Relaxed structures from a DFT study of these cases:
- pentakis(dimethylamido)tantalum adsorbed on bare Co(0001)
- the reaction Ta(NMe2)5 → C10H29N5Ta* + H* (by C-H scission; Ta(NMe2)5 = pentakis(dimethylamido)tantalum) on bare Co(0001)
- the reaction Ta(NMe2)5 → Ta(NMe2)4* + NMe2* (Ta(NMe2)5 = pentakis(dimethylamido)tantalum) on bare Co(0001)

They can include metastable forms and reference structures, such as a clean host or a free molecule. Learned potentials proposed many of the starting structures, and made any amorphous part.

A slab (C10Co64H30N5Ta, net moment 114.5 μB), relaxed in r2SCAN+rVV10 with the first 32 atoms held:
110
Lattice="9.8533 0 0 -4.9267 8.5332 0 0 0 27.5" pbc="T T F"
Co 0 1.422 6
Co 2.463 1.422 6
Co 4.927 1.422 6
Co 7.39 1.422 6
Co -1.232 3.556 6
Co 1.232 3.556 6
Co 3.695 3.556 6
Co 6.158 3.556 6
Co -2.463 5.689 6
Co 0 5.689 6
Co 2.463 5.689 6
Co 4.927 5.689 6
Co -3.695 7.822 6
Co -1.232 7.822 6
Co 1.232 7.822 6
Co 3.695 7.822 6
Co 1.232 0.711 8.001
Co 3.695 0.711 8.001
Co 6.158 0.711 8.001
Co 8.622 0.711 8.001
Co 0 2.844 8.001
Co 2.463 2.844 8.001
Co 4.927 2.844 8.001
Co 7.39 2.844 8.001
Co -1.232 4.978 8.001
Co 1.232 4.978 8.001
Co 3.695 4.978 8.001
Co 6.158 4.978 8.001
Co -2.463 7.111 8.001
Co 0 7.111 8.001
Co 2.463 7.111 8.001
Co 4.927 7.111 8.001
Co 0 1.42 10.068
Co 2.452 1.424 10.065
Co 4.924 1.426 10.058
Co 7.387 1.424 10.062
Co -1.237 3.555 10.055
Co 1.227 3.565 10.068
Co 3.692 3.558 10.058
Co 6.154 3.558 10.064
Co -2.469 5.692 10.055
Co 0.001 5.689 10.067
Co 2.455 5.689 10.072
Co 4.921 5.692 10.061
Co -3.701 7.828 10.073
Co -1.236 7.824 10.052
Co 1.23 7.825 10.06
Co 3.69 7.824 10.063
Co 1.23 0.708 12.022
Co 3.696 0.718 11.968
Co 6.155 0.71 11.984
Co 8.614 0.712 11.99
Co -0.009 2.842 11.977
Co 2.463 2.848 11.976
Co 4.922 2.848 11.984
Co 7.39 2.846 11.986
Co -1.239 4.979 11.968
Co 1.228 4.983 12.024
Co 3.695 4.979 11.987
Co 6.152 4.98 11.985
Co -2.46 7.106 11.978
Co -0.012 7.12 11.976
Co 2.463 7.116 11.987
Co 4.919 7.11 11.99
H 1.265 5.247 14.143
H 1.295 0.374 14.164
H 5.738 0.099 14.573
H 6.648 5.487 14.577
H 4.922 1.666 14.696
H 7.472 3.924 14.677
H -0.238 4.592 14.844
H 2.791 1.021 14.88
C 1.835 0.567 15.126
C 0.719 5.039 15.101
H 2.402 7.039 15.117
H 5.077 7.101 15.115
C 5.449 0.884 15.276
C 6.95 4.699 15.27
H 1.344 4.295 15.62
H 1.209 1.3 15.659
H 6.367 1.358 15.662
H 6.041 4.217 15.666
N 0.576 6.253 15.863
N -2.947 7.873 15.868
C 1.906 6.805 16.075
C 5.576 7.321 16.076
N 4.621 0.361 16.335
N -2.063 5.219 16.321
Ta -1.187 7.057 16.542
H -1.112 3.345 16.612
H 2.543 6.069 16.587
H 4.942 8.054 16.597
H 3.675 2.232 16.655
H 5.607 6.405 16.662
H 1.871 7.713 16.673
C 4.22 1.453 17.209
C -1.645 4.122 17.181
H 7.334 3.637 17.641
H 5.104 1.937 17.652
H 3.577 1.097 18.014
H -0.984 4.474 17.974
N -1.186 7.051 18.513
H -3.233 6.625 18.686
H 0.862 7.47 18.686
C -2.366 6.813 19.318
C -0.006 7.285 19.318
H -2.227 5.943 19.975
H 0.214 6.42 19.959
H -2.589 7.679 19.957
H -0.143 8.157 19.974

A slab (C10Co64H30N5Ta, net moment 114.7 μB), relaxed in r2SCAN+rVV10 with the first 32 atoms held:
110
Lattice="9.8533 0 0 -4.9267 8.5332 0 0 0 27.5" pbc="T T F"
Co 0 1.422 6
Co 2.463 1.422 6
Co 4.927 1.422 6
Co 7.39 1.422 6
Co -1.232 3.556 6
Co 1.232 3.556 6
Co 3.695 3.556 6
Co 6.158 3.556 6
Co -2.463 5.689 6
Co 0 5.689 6
Co 2.463 5.689 6
Co 4.927 5.689 6
Co -3.695 7.822 6
Co -1.232 7.822 6
Co 1.232 7.822 6
Co 3.695 7.822 6
Co 1.232 0.711 8.001
Co 3.695 0.711 8.001
Co 6.158 0.711 8.001
Co 8.622 0.711 8.001
Co 0 2.844 8.001
Co 2.463 2.844 8.001
Co 4.927 2.844 8.001
Co 7.39 2.844 8.001
Co -1.232 4.978 8.001
Co 1.232 4.978 8.001
Co 3.695 4.978 8.001
Co 6.158 4.978 8.001
Co -2.463 7.111 8.001
Co 0 7.111 8.001
Co 2.463 7.111 8.001
Co 4.927 7.111 8.001
Co -0.012 1.431 10.026
Co 7.388 1.434 10.022
Co -1.236 3.563 10.022
Co -0.008 5.672 10.035
Co 2.468 5.672 10.038
Co -3.702 7.84 10.027
Co -1.244 7.827 10.021
Co 1.23 7.811 10.026
Co 3.686 7.819 10.03
Co 2.451 1.453 10.078
Co 4.929 1.453 10.077
Co 1.272 3.538 10.106
Co 6.115 3.581 10.143
Co -2.511 5.673 10.099
Co 4.939 5.67 10.077
Co 3.698 3.498 10.162
Co 1.214 0.738 11.946
Co 3.668 0.719 11.939
Co 6.199 0.687 11.896
Co 8.63 0.719 11.935
Co -0.02 2.844 11.94
Co 7.388 2.857 11.944
Co -2.479 7.128 11.941
Co -0.012 7.101 11.916
Co 4.924 7.129 11.921
Co -1.27 4.979 11.95
Co 1.23 4.991 11.968
Co 3.722 4.958 11.99
Co 2.482 7.089 11.952
Co 4.987 2.788 12.337
Co 2.463 2.886 12.368
Co 6.083 5.008 12.417
H 5.046 0.008 13.885
H 3.414 0.794 13.851
H 3.407 7.161 13.909
H 1.373 5.114 13.972
H 7.068 1.386 14.227
H 0.233 3.732 14.176
H -2.783 7.287 14.345
C 4.4 0.771 14.358
N 5.052 2.069 14.352
N 6.258 5.335 14.427
H 5.309 7.245 14.411
N 2.271 3.23 14.459
H -2.023 3.907 14.468
C 1.168 4.188 14.538
H -1.502 5.583 14.543
Ta 4.359 4.131 14.639
C -3.647 6.757 14.782
H 1.877 7.092 14.812
H 0.869 1.693 14.883
C -2.277 4.878 14.887
C 2.973 7.004 14.907
C 6.369 1.803 14.97
C 1.787 2.128 15.309
H 4.209 0.384 15.373
H 2.503 1.33 15.435
H 6.801 2.698 15.398
N 3.364 5.735 15.475
H 3.305 7.847 15.536
H 0.977 4.508 15.572
H 6.265 1.07 15.777
H -3.597 6.91 15.871
H -2.221 4.828 15.984
H 1.541 2.511 16.311
N 4.851 3.716 16.585
H 4.169 1.724 16.694
C 2.753 5.701 16.802
H 1.701 6.014 16.754
H 5.522 5.654 17.063
H 2.796 4.709 17.244
C 4.605 2.495 17.319
C 5.439 4.667 17.507
H 3.251 6.411 17.477
H 5.523 2.097 17.778
H 6.441 4.336 17.82
H 3.9 2.685 18.145
H 4.84 4.754 18.425

A slab (C10Co64H30N5Ta, net moment 114.5 μB), relaxed in r2SCAN+rVV10 with the first 32 atoms held:
110
Lattice="9.8533 0 0 -4.9267 8.5332 0 0 0 27.5" pbc="T T F"
Co 0 1.422 6
Co 2.463 1.422 6
Co 4.927 1.422 6
Co 7.39 1.422 6
Co -1.232 3.556 6
Co 1.232 3.556 6
Co 3.695 3.556 6
Co 6.158 3.556 6
Co -2.463 5.689 6
Co 0 5.689 6
Co 2.463 5.689 6
Co 4.927 5.689 6
Co -3.695 7.822 6
Co -1.232 7.822 6
Co 1.232 7.822 6
Co 3.695 7.822 6
Co 1.232 0.711 8.001
Co 3.695 0.711 8.001
Co 6.158 0.711 8.001
Co 8.622 0.711 8.001
Co 0 2.844 8.001
Co 2.463 2.844 8.001
Co 4.927 2.844 8.001
Co 7.39 2.844 8.001
Co -1.232 4.978 8.001
Co 1.232 4.978 8.001
Co 3.695 4.978 8.001
Co 6.158 4.978 8.001
Co -2.463 7.111 8.001
Co 0 7.111 8.001
Co 2.463 7.111 8.001
Co 4.927 7.111 8.001
Co -0.008 1.42 10.071
Co 2.458 1.424 10.06
Co 4.921 1.425 10.06
Co 7.392 1.419 10.07
Co -1.235 3.558 10.051
Co 1.23 3.56 10.061
Co 3.693 3.557 10.064
Co 6.152 3.556 10.057
Co -2.468 5.695 10.062
Co -0.001 5.691 10.061
Co 2.458 5.69 10.063
Co 4.921 5.693 10.057
Co -3.696 7.823 10.069
Co -1.239 7.823 10.066
Co 1.227 7.824 10.057
Co 3.691 7.831 10.073
Co 1.235 0.715 11.989
Co 3.693 0.71 11.986
Co 6.148 0.71 11.977
Co 8.62 0.715 12.032
Co 2.462 2.844 11.981
Co 4.924 2.842 11.991
Co 0.002 2.852 11.972
Co 7.387 2.856 11.97
Co -1.238 4.975 11.971
Co 1.227 4.984 11.996
Co 3.693 4.979 11.986
Co 6.153 4.975 11.976
Co -2.47 7.108 12.008
Co 0 7.115 11.98
Co 2.459 7.107 11.982
Co 4.921 7.103 11.985
H 8.931 0.747 14.057
H -2.643 6.631 14.327
H 5.256 1.996 14.635
H 0.796 3.531 14.554
H 1.051 5.284 14.567
H 5.53 3.745 14.688
H 7.344 1.121 14.795
H -1.024 6.158 14.876
C 8.375 0.872 15.03
H 1.076 1.322 15.09
C 1.042 4.374 15.202
C -2.024 6.407 15.226
C 5.315 2.874 15.308
H 5.285 5.95 15.432
H 3.492 8.405 15.49
H 2.078 4.247 15.558
H 4.307 2.992 15.739
N -0.836 1.876 15.833
H -1.981 7.347 15.799
C 0.543 1.464 16.048
N -2.616 5.336 15.995
N 6.319 2.696 16.329
N 0.103 4.491 16.287
C 5.877 5.724 16.335
H 5.915 0.619 16.497
H 0.571 0.497 16.569
H 1.093 2.197 16.635
Ta -1.712 3.591 16.566
H 0.524 6.552 16.562
H 5.366 4.94 16.89
H 5.887 6.638 16.946
C 5.997 1.52 17.123
C 0.476 5.614 17.134
H 5.027 1.648 17.627
H 1.473 5.453 17.57
H 6.761 1.336 17.881
H -0.24 5.749 17.945
N -1.661 3.522 18.537
H 0.266 2.694 18.625
H 6.281 4.345 18.809
C -0.541 2.999 19.291
C 7.118 3.972 19.398
H -0.84 2.127 19.89
H 6.751 3.15 20.03
H -0.144 3.756 19.982
H -2.397 4.777 20.064

A slab (C10Co64H30N5Ta, net moment 114.7 μB), relaxed in r2SCAN+rVV10 with the first 32 atoms held:
110
Lattice="9.8533 0 0 -4.9267 8.5332 0 0 0 27.5" pbc="T T F"
Co 0 1.422 6
Co 2.463 1.422 6
Co 4.927 1.422 6
Co 7.39 1.422 6
Co -1.232 3.556 6
Co 1.232 3.556 6
Co 3.695 3.556 6
Co 6.158 3.556 6
Co -2.463 5.689 6
Co 0 5.689 6
Co 2.463 5.689 6
Co 4.927 5.689 6
Co -3.695 7.822 6
Co -1.232 7.822 6
Co 1.232 7.822 6
Co 3.695 7.822 6
Co 1.232 0.711 8.001
Co 3.695 0.711 8.001
Co 6.158 0.711 8.001
Co 8.622 0.711 8.001
Co 0 2.844 8.001
Co 2.463 2.844 8.001
Co 4.927 2.844 8.001
Co 7.39 2.844 8.001
Co -1.232 4.978 8.001
Co 1.232 4.978 8.001
Co 3.695 4.978 8.001
Co 6.158 4.978 8.001
Co -2.463 7.111 8.001
Co 0 7.111 8.001
Co 2.463 7.111 8.001
Co 4.927 7.111 8.001
Co -0.013 1.427 10.021
Co 2.461 1.411 10.026
Co 4.918 1.419 10.029
Co 7.383 1.44 10.026
Co 3.692 3.568 10.022
Co 6.146 3.564 10.026
Co 4.922 5.696 10.022
Co -3.704 7.805 10.036
Co -1.227 7.805 10.037
Co -1.244 3.586 10.077
Co 1.234 3.586 10.077
Co -2.422 5.672 10.107
Co 2.42 5.715 10.143
Co 1.244 7.803 10.077
Co 3.647 7.807 10.099
Co 0.003 5.631 10.164
Co 1.219 0.701 11.917
Co 6.155 0.728 11.918
Co 8.604 0.727 11.942
Co 2.504 2.818 11.897
Co -0.027 2.853 11.939
Co 4.936 2.852 11.934
Co 7.372 2.871 11.945
Co 3.693 4.988 11.943
Co 6.138 4.978 11.941
Co 4.889 7.112 11.949
Co 3.714 0.69 11.952
Co -2.465 7.126 11.968
Co 0.026 7.091 11.99
Co 1.291 4.919 12.339
Co -1.233 5.019 12.371
Co 2.387 7.138 12.41
H 4.67 0.769 13.896
H 1.33 2.137 13.894
H -0.296 2.934 13.851
H -2.319 7.253 13.969
H 3.365 3.516 14.233
H 6.392 5.874 14.177
H 8.335 0.86 14.322
H 6.575 0.839 14.435
C 0.687 2.905 14.362
N 1.349 4.199 14.358
N 2.574 7.451 14.422
N -1.425 5.368 14.462
H 4.121 5.996 14.455
C -2.526 6.329 14.538
H 4.671 7.663 14.508
Ta 0.666 6.264 14.635
C 7.475 0.34 14.78
H 3.133 0.711 14.786
C 4.227 0.615 14.89
H 7.02 3.842 14.901
C 3.889 6.974 14.868
C 2.662 3.922 14.979
C -1.911 4.272 15.32
H 0.489 2.523 15.378
H -1.2 3.469 15.443
H 3.092 4.81 15.424
H 4.56 1.457 15.521
N -0.323 7.877 15.462
H -2.719 6.652 15.571
H 2.553 3.176 15.773
H 7.559 0.489 15.868
H 3.959 6.934 15.965
H -2.147 4.66 16.322
N 1.153 5.854 16.585
H 0.475 3.862 16.701
H -1.99 8.171 16.73
C -0.941 7.851 16.785
H 1.815 7.797 17.056
H -0.908 6.86 17.231
C 0.908 4.636 17.324
H 4.484 0.027 17.461
C 1.739 6.811 17.503
H 1.828 4.243 17.784
H 2.743 6.486 17.814
H 0.202 4.827 18.148
H 1.143 6.897 18.422

A slab (C10Co64H30N5Ta, net moment 114.8 μB), relaxed in r2SCAN+rVV10 with the first 32 atoms held:
110
Lattice="9.8533 0 0 -4.9267 8.5332 0 0 0 27.5" pbc="T T F"
Co 0 1.422 6
Co 2.463 1.422 6
Co 4.927 1.422 6
Co 7.39 1.422 6
Co -1.232 3.556 6
Co 1.232 3.556 6
Co 3.695 3.556 6
Co 6.158 3.556 6
Co -2.463 5.689 6
Co 0 5.689 6
Co 2.463 5.689 6
Co 4.927 5.689 6
Co -3.695 7.822 6
Co -1.232 7.822 6
Co 1.232 7.822 6
Co 3.695 7.822 6
Co 1.232 0.711 8.001
Co 3.695 0.711 8.001
Co 6.158 0.711 8.001
Co 8.622 0.711 8.001
Co 0 2.844 8.001
Co 2.463 2.844 8.001
Co 4.927 2.844 8.001
Co 7.39 2.844 8.001
Co -1.232 4.978 8.001
Co 1.232 4.978 8.001
Co 3.695 4.978 8.001
Co 6.158 4.978 8.001
Co -2.463 7.111 8.001
Co 0 7.111 8.001
Co 2.463 7.111 8.001
Co 4.927 7.111 8.001
Co 4.909 1.421 10.033
Co 7.391 1.429 10.044
Co -1.224 3.543 10.048
Co 6.159 3.554 10.043
Co -2.466 5.699 10.04
Co -0.001 5.686 10.038
Co 2.456 5.692 10.037
Co 4.927 5.693 10.03
Co -1.248 7.834 10.041
Co 1.22 7.828 10.028
Co 3.689 7.824 10.036
Co 0.022 1.406 10.096
Co 3.656 3.539 10.093
Co 1.25 3.554 10.097
Co -3.699 7.864 10.123
Co 2.415 1.453 10.172
Co 6.158 0.702 11.94
Co 8.623 0.722 11.95
Co 4.936 2.836 11.931
Co -1.219 4.96 11.937
Co 3.69 4.983 11.945
Co 6.163 4.978 11.94
Co -0.007 7.117 11.94
Co 2.443 7.12 11.926
Co 3.679 0.717 11.967
Co 0.048 2.827 12.003
Co 7.409 2.843 11.986
Co 1.223 4.978 11.971
Co -2.449 7.109 11.98
Co 4.9 7.101 11.964
Co 2.49 2.869 12.406
Co 1.202 0.706 12.471
H 4.903 6.819 13.917
H 7.222 2.48 14.014
H 1.336 5.414 14.01
H -2.554 6.942 14.063
H 3.887 0.973 14.201
H 5.09 2.249 14.316
H 4.638 4.365 14.328
H 3.885 8.272 14.258
N 3.082 2.936 14.38
H -1.522 3.833 14.38
N 1.048 0.044 14.472
C 4.786 7.737 14.548
H 3.039 5.054 14.62
C 4.104 1.928 14.684
H -0.202 5.91 14.714
C 7.863 2.947 14.81
C 3.672 4.202 14.835
Ta 1.01 2.238 14.882
C -2.775 7.684 14.86
C 0.775 5.451 14.953
H -1.861 8.214 15.096
N -1.013 2.012 15.292
N 0.615 4.152 15.549
H 7.158 3.261 15.596
H 1.311 6.158 15.611
H 4.642 7.32 15.559
H -3.049 7.076 15.731
H 7.395 0.542 15.805
H 4.19 1.754 15.768
H 3.878 4.183 15.913
C 8.203 1.14 16.257
H -1.118 4.798 16.58
H 8.91 0.456 16.716
N 1.686 1.735 16.733
C -0.135 4.346 16.781
H -4.004 8.313 16.956
H 7.743 1.735 17.062
H 2.402 3.674 17.143
H -0.29 3.408 17.308
C 1.522 0.51 17.487
H 0.397 5.038 17.451
C 2.38 2.685 17.59
H 2.492 0.046 17.726
H 3.413 2.364 17.788
H 1.024 0.719 18.444
H 1.88 2.757 18.566

A slab (C10Co64H30N5Ta, net moment 114.7 μB), relaxed in r2SCAN+rVV10 with the first 32 atoms held:
110
Lattice="9.8533 0 0 -4.9267 8.5332 0 0 0 27.5" pbc="T T F"
Co 0 1.422 6
Co 2.463 1.422 6
Co 4.927 1.422 6
Co 7.39 1.422 6
Co -1.232 3.556 6
Co 1.232 3.556 6
Co 3.695 3.556 6
Co 6.158 3.556 6
Co -2.463 5.689 6
Co 0 5.689 6
Co 2.463 5.689 6
Co 4.927 5.689 6
Co -3.695 7.822 6
Co -1.232 7.822 6
Co 1.232 7.822 6
Co 3.695 7.822 6
Co 1.232 0.711 8.001
Co 3.695 0.711 8.001
Co 6.158 0.711 8.001
Co 8.622 0.711 8.001
Co 0 2.844 8.001
Co 2.463 2.844 8.001
Co 4.927 2.844 8.001
Co 7.39 2.844 8.001
Co -1.232 4.978 8.001
Co 1.232 4.978 8.001
Co 3.695 4.978 8.001
Co 6.158 4.978 8.001
Co -2.463 7.111 8.001
Co 0 7.111 8.001
Co 2.463 7.111 8.001
Co 4.927 7.111 8.001
Co 2.462 1.42 10.047
Co 7.388 1.421 10.047
Co -1.23 3.557 10.048
Co -0.001 5.691 10.049
Co 1.232 7.827 10.049
Co 0.003 1.427 10.056
Co 4.922 1.419 10.059
Co 1.233 3.558 10.06
Co 3.689 3.568 10.059
Co 6.152 3.565 10.051
Co -2.47 5.691 10.059
Co 2.465 5.688 10.064
Co 4.927 5.709 10.113
Co -3.728 7.813 10.116
Co -1.242 7.829 10.056
Co 3.715 7.806 10.093
Co 4.934 2.826 11.943
Co 1.229 0.72 12.007
Co 3.695 0.713 12.017
Co 6.161 0.713 11.978
Co 8.622 0.712 11.958
Co 7.393 2.849 11.96
Co -0.014 2.855 11.962
Co 2.47 2.856 12.004
Co -1.23 4.983 11.967
Co 1.231 4.976 11.974
Co 3.681 4.98 12.022
Co 6.176 4.969 12.026
Co -2.437 7.112 11.972
Co -0.004 7.109 11.965
Co 2.439 7.131 11.972
Co 4.921 7.136 12.309
H 2.491 1.446 13.025
C 4.935 5.537 13.686
H 3.993 4.985 13.911
H 5.774 4.848 13.962
H 0.63 0.751 14.239
H -2.72 6.704 14.334
H 5.225 0.475 14.444
H 1.533 4.284 14.365
N 5.007 6.769 14.439
H 6.85 1.172 14.544
H -0.16 2.296 14.574
H 0.819 5.85 14.775
C 0.259 1.388 15.043
C 6.046 0.73 15.137
C -3.518 6.901 15.068
C 1.381 5.013 15.184
H 3.516 3.544 15.345
H -3.364 7.901 15.464
H 1.12 1.715 15.653
N 2.651 5.441 15.733
N 9.121 0.697 15.823
H 5.659 1.492 15.831
Ta 3.426 7.333 15.823
H 0.769 4.498 15.944
H -3.403 6.172 15.883
N 1.576 8.09 15.853
H -0.385 7.334 16.091
C 3.387 4.262 16.17
H 8.155 2.503 16.339
H 4.374 4.529 16.553
C 0.503 7.583 16.691
C 8.605 1.625 16.823
H 2.839 3.732 16.962
H 0.808 6.689 17.233
H 0.199 8.346 17.422
H 7.85 1.153 17.454
H -0.437 1.992 17.469
H -4.182 8.32 17.622
N 4.03 6.997 17.687
H 2.502 5.655 18.231
C 5.154 7.671 18.324
C 3.35 6.172 18.672
H -3.983 6.931 18.707
H 4.034 5.423 19.094
H 4.819 8.274 19.179
H 2.988 6.789 19.505

A slab (C10Co64H30N5Ta, net moment 114.7 μB), relaxed in r2SCAN+rVV10 with the first 32 atoms held:
110
Lattice="9.8533 0 0 -4.9267 8.5332 0 0 0 27.5" pbc="T T F"
Co 0 1.422 6
Co 2.463 1.422 6
Co 4.927 1.422 6
Co 7.39 1.422 6
Co -1.232 3.556 6
Co 1.232 3.556 6
Co 3.695 3.556 6
Co 6.158 3.556 6
Co -2.463 5.689 6
Co 0 5.689 6
Co 2.463 5.689 6
Co 4.927 5.689 6
Co -3.695 7.822 6
Co -1.232 7.822 6
Co 1.232 7.822 6
Co 3.695 7.822 6
Co 1.232 0.711 8.001
Co 3.695 0.711 8.001
Co 6.158 0.711 8.001
Co 8.622 0.711 8.001
Co 0 2.844 8.001
Co 2.463 2.844 8.001
Co 4.927 2.844 8.001
Co 7.39 2.844 8.001
Co -1.232 4.978 8.001
Co 1.232 4.978 8.001
Co 3.695 4.978 8.001
Co 6.158 4.978 8.001
Co -2.463 7.111 8.001
Co 0 7.111 8.001
Co 2.463 7.111 8.001
Co 4.927 7.111 8.001
Co 4.921 1.422 10.047
Co 7.388 1.428 10.05
Co 3.694 3.552 10.044
Co 4.927 5.69 10.042
Co 1.217 7.825 10.05
Co 3.687 7.824 10.039
Co 0.014 1.418 10.071
Co 2.443 1.416 10.071
Co -1.236 3.562 10.056
Co 1.228 3.566 10.067
Co 6.159 3.558 10.055
Co -2.464 5.705 10.086
Co 0.002 5.683 10.081
Co 2.45 5.684 10.067
Co -3.691 7.834 10.121
Co -1.252 7.804 10.08
Co 3.736 0.722 11.944
Co 6.163 0.708 11.972
Co 8.613 0.72 11.953
Co 0.004 2.84 11.977
Co 2.457 2.858 11.966
Co 4.925 2.852 11.979
Co 7.395 2.851 11.977
Co -1.235 4.984 12.016
Co 3.684 4.968 11.962
Co 6.161 4.965 11.975
Co -0.002 7.095 11.992
Co 2.435 7.103 11.965
Co 4.862 7.079 11.955
Co 1.262 0.736 12.146
Co 1.219 4.979 12.072
Co -2.483 7.117 12.146
N -3.184 8.173 13.748
H 4.681 7.447 13.982
H 3.599 0.59 14.166
H 3.292 2.755 14.411
H 4.204 5.072 14.385
H 7.953 2.427 14.455
H 1.917 7.537 14.483
H 6.968 4.72 14.622
C -4.272 7.674 14.577
C -2.075 8.479 14.646
H -0.221 2.216 14.903
H 5.762 0.279 14.992
H -1.552 7.571 14.963
H 5.861 6.766 15.125
C -1.159 2.667 15.234
H 1.797 2.437 15.291
C 2.724 3.011 15.322
C 3.664 5.213 15.338
H -4.581 8.434 15.316
N -1.036 4.098 15.387
N 2.46 4.424 15.356
H 3.447 6.275 15.447
C 1.433 7.969 15.364
H 2.487 0.461 15.548
C -2.318 4.745 15.567
Ta 0.647 5.076 15.607
H -2.19 5.791 15.855
N 0.599 6.991 16.045
H 2.207 8.361 16.042
H 8.373 2.194 16.175
H 3.305 2.699 16.203
H 4.335 4.905 16.156
H 6.942 4.24 16.343
H -0.625 8.455 16.928
C -0.052 7.564 17.208
N 0.66 4.52 17.534
H -1.284 3.753 17.75
H -0.736 6.851 17.669
H 2.641 5.203 17.79
H 0.69 7.867 17.959
C -0.428 4.034 18.355
C 1.811 4.81 18.374
H -0.111 3.159 18.94
H 2.153 3.905 18.895
H -0.756 4.796 19.08
H 1.558 5.551 19.145
